Relaxed surfaces of TiTaCo6 (Fm-3m)

Miller indices refer to the conventional cell with roughly a = 7.2 Å. A slab's termination, or an adsorbate's site, needn't be the most stable one. Unless it was free, the lattice is the bulk crystal's, which may come from another functional.

A (111) slab (18 Co, 3 Ta and 3 Ti atoms, net moment 15.4 μB), relaxed in r2SCAN with the first 8 atoms held:
24
Lattice="5.0952 0 0 -2.5476 4.4126 0 0 0 25.3005" pbc="T T F"
Ta 0 0 11.61
Co 2.548 0 11.61
Co -1.274 2.206 11.61
Co 1.274 2.206 11.61
Co 0 1.471 13.69
Ti 2.548 1.471 13.69
Co -1.274 3.677 13.69
Co 1.274 3.677 13.69
Co 0 1.452 7.487
Ta 2.548 1.471 7.47
Co -1.29 3.687 7.487
Co 1.29 3.687 7.487
Co 1.281 0.74 9.502
Co 3.814 0.74 9.502
Co 2.548 2.933 9.502
Ti 0 2.942 9.556
Co 1.27 0.733 15.781
Co 3.826 0.733 15.781
Ta 0 2.942 15.81
Co 2.548 2.947 15.781
Ti 0 0 17.802
Co 2.548 0.033 17.827
Co 1.303 2.19 17.827
Co 3.793 2.19 17.827

A (110) slab (24 Co, 4 Ta and 4 Ti atoms, net moment 21.4 μB), relaxed in r2SCAN with the first 16 atoms held:
32
Lattice="5.0952 0 0 0 7.2057 0 0 0 23.8166" pbc="T T F"
Co 0 0 9.998
Ta 2.548 0 9.998
Co 0 3.603 9.998
Ti 2.548 3.603 9.998
Co 1.274 1.801 11.271
Co 3.821 1.801 11.271
Co 1.274 5.404 11.271
Co 3.821 5.404 11.271
Ti 0 0 12.545
Co 2.548 0 12.545
Ta 0 3.603 12.545
Co 2.548 3.603 12.545
Co 1.274 1.801 13.819
Co 3.821 1.801 13.819
Co 1.274 5.404 13.819
Co 3.821 5.404 13.819
Ti 0 0 7.609
Co 2.548 0 7.577
Ta 0 3.603 7.594
Co 2.548 3.603 7.605
Co 1.256 1.804 8.689
Co 3.839 1.804 8.689
Co 1.256 5.402 8.689
Co 3.839 5.402 8.689
Ti 2.548 3.603 15.013
Ta 2.548 0 15.096
Co 0 0 15.193
Co 0 3.603 15.207
Co 1.196 1.852 16.235
Co 3.899 1.852 16.235
Co 1.196 5.354 16.235
Co 3.899 5.354 16.235

A (100) slab (18 Co, 3 Ta and 3 Ti atoms, net moment 16.3 μB), relaxed in r2SCAN with the first 8 atoms held:
24
Lattice="5.0952 0 0 0 5.0952 0 0 0 23.9071" pbc="T T F"
Co 1.274 1.274 11.053
Co 3.821 1.274 11.053
Co 1.274 3.821 11.053
Co 3.821 3.821 11.053
Ta 0 0 12.854
Co 2.548 0 12.854
Co 0 2.548 12.854
Ti 2.548 2.548 12.854
Co 1.264 1.264 7.443
Co 3.831 1.264 7.443
Co 1.264 3.831 7.443
Co 3.831 3.831 7.443
Co 2.548 0 9.188
Co 0 2.548 9.188
Ta 2.548 2.548 9.307
Ti 0 0 9.352
Co 1.277 1.277 14.68
Co 3.818 1.277 14.68
Co 1.277 3.818 14.68
Co 3.818 3.818 14.68
Co 2.548 0 16.262
Co 0 2.548 16.262
Ti 0 0 16.532
Ta 2.548 2.548 16.502

A (331) slab (42 Co, 7 Ta and 7 Ti atoms, net moment 37 μB), relaxed in r2SCAN with the first 20 atoms held:
56
Lattice="5.0952 0 0 2.5476 11.1047 0 0 0 26.4717" pbc="T T F"
Co 2.548 1.169 11.583
Ti 5.095 1.169 11.583
Co 3.821 6.721 11.583
Co 6.369 6.721 11.583
Co 1.274 3.215 12.409
Co 3.821 3.215 12.409
Ta 2.548 8.767 12.409
Co 5.095 8.767 12.409
Ti 2.548 5.26 13.236
Co 5.095 5.26 13.236
Co 3.821 10.812 13.236
Co 6.369 10.812 13.236
Ta 2.548 1.753 14.062
Co 5.095 1.753 14.062
Co 3.821 7.306 14.062
Co 6.369 7.306 14.062
Co 1.274 3.799 14.889
Co 3.821 3.799 14.889
Co 2.548 9.351 14.889
Ti 5.095 9.351 14.889
Co 1.15 2.096 7.48
Co 3.945 2.096 7.48
Co 5.095 4.034 8.34
Ti 2.548 4.077 8.349
Co 3.731 9.648 8.494
Co 6.46 9.648 8.494
Co 5.095 0.667 9.003
Ta 2.548 0.652 9.074
Co 3.801 6.138 9.071
Co 6.389 6.138 9.071
Co 2.548 8.043 9.834
Co 1.285 2.637 9.944
Co 3.81 2.637 9.944
Ti 5.095 8.118 10.014
Co 2.548 4.697 10.726
Co 3.833 10.232 10.732
Co 6.357 10.232 10.732
Ta 5.095 4.699 10.758
Co 1.268 0.271 15.744
Co 3.827 0.271 15.744
Ta 5.095 5.831 15.7
Co 2.548 5.855 15.751
Ti 5.095 2.369 16.503
Co 2.548 2.354 16.57
Co 3.813 7.903 16.561
Co 6.377 7.903 16.561
Ta 2.548 9.878 17.345
Co 1.287 4.394 17.418
Co 3.808 4.394 17.418
Co 5.095 9.9 17.417
Co 1.295 0.823 18.12
Co 3.8 0.823 18.12
Ti 2.548 6.392 18.063
Co 5.095 6.417 18.053
Co 5.095 2.831 18.841
Ta 2.548 2.88 18.872
